Relaxed surfaces of Tl2CdInHgTa3O14 (C2/c)

Miller indices refer to the conventional cell with roughly a = 12.7 Å, b = 7.4 Å, c = 12.8 Å, beta = 110.0°. A slab's termination, or an adsorbate's site, needn't be the most stable one. Unless it was free, the lattice is the bulk crystal's, which may come from another functional.

A (010) slab (6 Cd, 6 Hg, 6 In, 84 O, 18 Ta and 12 Tl atoms), relaxed in r2SCAN+rVV10 with the first 68 atoms held:
132
Lattice="12.7813 0 0 -4.4326 11.8792 0 0 0 29.7248" pbc="T T F"
O 10.257 2.75 12.427
O 4.483 9.129 12.427
O 0.172 2.469 12.549
O 1.786 9.41 12.549
O 8.417 0.812 12.691
O 6.322 11.067 12.691
O 1.908 4.813 12.815
O 0.05 7.067 12.815
Tl 0 0 12.997
Tl 6.391 0 12.997
Ta 2.028 2.904 13.016
Ta 8.419 2.904 12.977
Tl -2.216 5.94 12.997
Tl 4.174 5.94 12.997
Ta -0.07 8.975 13.016
Ta 6.321 8.975 12.977
O 8.298 4.813 13.179
O 6.441 7.067 13.179
O 2.026 0.812 13.302
O -0.068 11.067 13.302
O 6.562 2.469 13.444
O 8.177 9.41 13.444
O 3.866 2.75 13.566
O -1.908 9.129 13.566
O 5.447 4.888 14.434
O 9.293 6.991 14.434
Cd 9.586 0 14.819
O 9.028 2.686 14.812
O -1.154 5.082 14.809
In 7.37 5.94 14.785
O 3.112 6.797 14.809
O 5.712 9.194 14.812
In 3.195 0 14.94
O 11.719 0.858 14.916
Hg -1.108 2.97 14.862
Ta 5.282 2.97 14.862
O 1.537 3.254 14.913
Cd 0.979 5.94 14.906
O 0.421 8.625 14.913
Ta -3.324 8.909 14.862
Hg 3.066 8.909 14.862
O 3.02 11.022 14.916
O 5.118 1.052 15.291
O -3.16 10.828 15.291
O 6.699 3.19 16.159
O 8.04 8.689 16.159
O 4.003 3.47 16.281
O -2.045 8.409 16.281
O 8.539 5.128 16.423
O 6.201 6.751 16.423
O 2.267 1.127 16.546
O -0.309 10.752 16.546
Tl 0 0 16.728
Tl 6.391 0 16.728
Ta 2.146 3.035 16.748
Ta 8.537 3.035 16.709
Tl -2.216 5.94 16.728
Tl 4.174 5.94 16.728
Ta -0.188 8.844 16.748
Ta 6.202 8.844 16.709
O 8.657 1.127 16.91
O 6.082 10.752 16.91
O 2.148 5.128 17.034
O -0.19 6.751 17.034
O 10.393 3.47 17.176
O 4.346 8.409 17.176
O 0.308 3.19 17.297
O 1.65 8.689 17.297
O 2.013 1.755 7.889
O 7.222 8.904 8.092
O 3.88 3.796 8.836
Tl 8.228 11.525 8.75
O 2.461 1.123 9.156
Ta 2.235 3.071 9.304
O 5.909 6.754 9.443
Ta 6.01 8.812 9.364
O 3.939 8.565 9.498
O 1.921 5.203 9.637
Tl 4.026 5.873 9.609
O 5.8 10.677 9.611
O 0.271 3.153 9.729
O 10.882 1.503 10.327
O 3.214 10.946 10.822
In 9.578 0.028 11.088
Ta -0.977 2.946 11.101
O 6.876 8.667 11.097
Ta 3.14 9.135 11.148
O 5.205 0.828 11.248
O 2.586 2.709 11.184
Hg 5.22 2.838 11.16
Cd 7.281 6.226 11.18
Hg -3.205 8.915 11.173
O -3.339 11.004 11.161
In 0.965 5.924 11.309
O -0.618 9.329 11.268
Cd -1.196 11.662 11.324
O -1.024 4.871 11.395
O 5.277 4.904 11.37
O 9.395 6.85 11.354
O 2.882 7.066 11.5
O 11.489 1.126 18.225
O 3.151 10.81 18.33
O 5.22 0.91 18.371
Cd 7.411 5.723 18.401
O -3.33 10.844 18.355
In 5.139 11.864 18.416
Cd 3.107 0.287 18.545
O 7.989 3.39 18.457
O 9.379 6.767 18.477
O 6.76 8.649 18.541
O 2.702 2.728 18.628
Hg 5.402 2.975 18.552
Ta -1.034 3.195 18.577
O 5.268 5.064 18.564
In 0.971 5.968 18.637
Hg 9.395 8.778 18.565
Ta 3.198 8.885 18.624
O -0.96 5.006 18.903
O 2.275 7.443 19.398
O 4.446 9.093 19.996
O 1.625 4.737 20.114
O 6.095 11.142 20.088
Tl 8.2 11.813 20.116
O -0.235 2.625 20.227
O 1.735 0.815 20.282
Ta 1.836 2.873 20.361
Ta 6.41 9.011 20.421
O 6.635 7.063 20.569
O 8.054 9.735 20.889
Tl 4.054 5.585 20.975
O 3.048 2.964 21.632
O 6.187 7.695 21.836

A (11-1) slab (4 Cd, 4 Hg, 4 In, 56 O, 12 Ta and 8 Tl atoms), relaxed in r2SCAN+rVV10 with the first 36 atoms held:
88
Lattice="7.3563 0 0 0.2802 12.6785 0 0 0 26.9668" pbc="T T F"
O 0.491 1.953 11.23
O 7.535 8.561 11.395
In 4.01 12.656 11.545
Ta 0.046 0.075 11.586
Ta 2 3.169 11.608
Tl 5.679 3.169 11.608
Ta 3.954 6.264 11.631
Tl 2.141 9.509 11.608
Ta 5.819 9.509 11.608
In 0.271 6.361 11.672
O 4.102 10.456 11.822
O 3.509 4.385 11.987
O 5.569 1.013 12.052
O 6.725 11.154 12.064
O 2.275 7.035 12.161
O 0.719 4.359 12.52
O 2.409 2.258 13.264
O 0.617 0.197 13.442
O 4.487 6.565 13.525
O 5.748 9.096 13.538
O 3.833 12.548 13.705
O 7.252 6.596 13.797
O 2.048 9.561 13.875
O 5.64 3.252 13.962
Ta 2.009 0.97 14.636
Cd 5.64 1.044 14.611
Tl 0.215 4.226 14.646
Hg 3.893 4.226 14.646
Hg 0.355 10.565 14.646
Tl 4.033 10.565 14.646
Cd 2.146 7.408 14.681
Ta 5.777 7.482 14.655
O 2.147 5.2 15.33
O 6.019 11.569 15.417
O 0.534 1.856 15.495
O 4.233 8.582 15.586
O 6.118 11.405 7.041
O 2.156 7.146 7.547
O 0.491 4.627 7.593
O 3.466 4.371 7.717
O 6.095 7.363 7.841
Hg 4.111 7.64 7.764
O 1.884 1.242 7.974
Hg 0.142 2.281 8.432
Ta 1.979 5.349 8.428
Tl 3.591 2.391 8.623
Tl 0.407 8.357 8.701
Cd 5.986 5.267 8.761
Ta 5.87 11.541 8.768
Cd 2.101 11.89 8.803
O 5.666 3.007 9.18
O 1.85 9.768 9.304
O 4.268 12.365 9.299
O 0.625 6.364 9.646
O 5.918 9.855 9.597
O 7.27 12.523 9.578
O 3.428 6.107 9.816
O 1.778 3.953 9.878
O 3.309 1.911 10.784
O 2.012 11.992 11.127
O 5.81 5.293 11.158
O 4.958 7.868 11.198
O 3.315 1.685 15.783
O 7.43 8.311 15.772
O 2.215 11.877 15.822
O 5.496 6.394 16.168
O 7.11 4.363 16.655
O 5.503 1.368 17.308
O 2.327 7.338 17.317
O 4.228 4.127 17.371
In 7.28 2.448 17.635
Tl 2.021 5.194 17.564
Ta 0.431 8.292 17.604
In 4.208 8.352 17.71
Ta 2.191 11.627 17.673
Tl 5.844 11.689 17.668
O 3.989 10.624 17.777
Ta 3.763 2.227 17.985
O 1.877 3.1 18.044
Ta 5.74 5.302 17.953
O 1.6 9.766 18.041
O 6.205 9.156 18.112
O 0.467 12.303 18.118
O 2.826 0.444 18.246
O 7.408 6.559 18.262
O 4.67 6.618 18.781
O 6.449 3.96 18.993
O 4.216 2.331 19.644

A (11-1) slab (6 Cd, 6 Hg, 6 In, 84 O, 18 Ta and 12 Tl atoms), relaxed in r2SCAN+rVV10 with the first 53 atoms held:
132
Lattice="7.3563 0 0 0.2802 12.6785 0 0 0 33.0415" pbc="T T F"
O 0.719 4.359 12.52
O 2.409 2.258 13.264
O 0.617 0.197 13.442
O 4.487 6.565 13.525
O 5.748 9.096 13.538
O 3.833 12.548 13.705
O 7.252 6.596 13.797
O 2.048 9.561 13.875
O 5.64 3.252 13.962
Ta 2.009 0.97 14.636
Cd 5.64 1.044 14.611
Tl 0.215 4.226 14.646
Hg 3.893 4.226 14.646
Hg 0.355 10.565 14.646
Tl 4.033 10.565 14.646
Cd 2.146 7.408 14.681
Ta 5.777 7.482 14.655
O 2.147 5.2 15.33
O 6.019 11.569 15.417
O 0.534 1.856 15.495
O 4.233 8.582 15.586
O 3.3 1.886 15.767
O 7.17 8.254 15.85
O 2.318 12.035 15.753
O 5.378 6.193 16.028
O 7.068 4.092 16.772
O 5.511 1.416 17.13
O 2.218 7.439 17.24
O 1.341 9.976 17.228
O 4.277 4.066 17.304
O 3.965 10.674 17.47
In 0.159 2.091 17.62
Ta 3.832 2.188 17.661
Tl 2.108 5.282 17.683
Ta 5.786 5.282 17.683
Ta 0.384 8.377 17.705
In 4.057 8.474 17.747
Ta 2.248 11.622 17.683
Tl 5.926 11.622 17.683
O 0.531 12.569 17.897
O 2.875 0.588 18.139
O 1.998 3.126 18.126
O 7.295 6.498 18.062
O 6.061 9.148 18.236
O 4.504 6.472 18.595
O 6.195 4.371 19.338
O 4.403 2.31 19.517
O 0.916 8.678 19.599
O 2.178 11.208 19.613
O 7.339 1.983 19.78
O 3.682 8.709 19.872
O 5.833 11.674 19.95
O 2.069 5.365 20.037
O 6.092 11.465 7.102
O 2.129 7.138 7.528
O 0.44 4.616 7.586
O 3.39 4.343 7.679
Hg 4.095 7.613 7.721
O 6.074 7.321 7.814
O 1.914 1.241 7.975
Hg 0.146 2.266 8.415
Ta 1.942 5.34 8.387
Tl 3.626 2.355 8.591
Tl 0.369 8.345 8.696
Cd 5.987 5.264 8.791
Ta 5.908 11.542 8.838
Cd 2.126 11.899 8.848
O 5.651 2.999 9.15
O 1.821 9.765 9.284
O 4.302 12.373 9.368
O 5.946 9.796 9.561
O 7.32 12.575 9.561
O 0.622 6.367 9.676
O 3.412 6.066 9.774
O 1.763 3.97 9.871
O 3.343 1.951 10.798
O 4.968 7.822 11.129
O 0.465 1.977 11.205
O 5.799 5.267 11.163
O 2.022 12.033 11.161
O 7.533 8.566 11.44
Tl 2.133 9.503 11.549
Ta 0.056 0.132 11.63
Ta 2.003 3.189 11.573
Tl 5.62 3.156 11.617
Ta 3.923 6.249 11.56
Ta 5.804 9.442 11.598
In 4.028 12.67 11.587
In 0.304 6.339 11.726
O 4.091 10.428 11.722
O 6.641 11.208 11.843
O 3.487 4.402 12.043
O 5.585 1.02 12.07
O 2.31 7.11 12.158
Tl 0.234 0.008 20.575
Hg 3.845 0.075 20.638
Tl 3.975 6.463 20.65
Cd 5.916 9.516 20.657
Ta 2.172 9.559 20.743
Ta 5.827 3.15 20.773
Cd 1.991 3.228 20.822
Hg 0.377 6.3 20.779
O 6.022 7.36 21.261
O 2.159 1.047 21.474
O 4.347 3.93 21.686
O 0.77 10.816 21.673
O 7.192 3.865 21.832
O 3.849 10.412 21.803
O 5.783 1.352 21.895
O 1.895 8.463 22.218
O 3.598 6.519 22.683
O 6.148 9.469 23.311
O 1.964 3.518 23.439
O 0.705 6.266 23.454
Tl 5.868 7.337 23.536
Ta 4.248 10.433 23.617
Tl 2.05 1.094 23.732
Ta 5.746 1.093 23.736
In 3.758 4.606 23.714
In 0.64 10.54 23.781
O 0.166 0.099 23.952
Ta 2.213 7.46 24.021
O 5.442 11.887 24.036
Ta 0.242 4.376 24.119
O 5.717 5.271 24.095
O 4.013 1.722 24.204
O 2.679 11.312 24.15
O 6.627 2.622 24.305
O 3.859 8.711 24.291
O 1.135 8.785 24.821
O 2.929 6.109 25.047
O 0.651 4.512 25.783
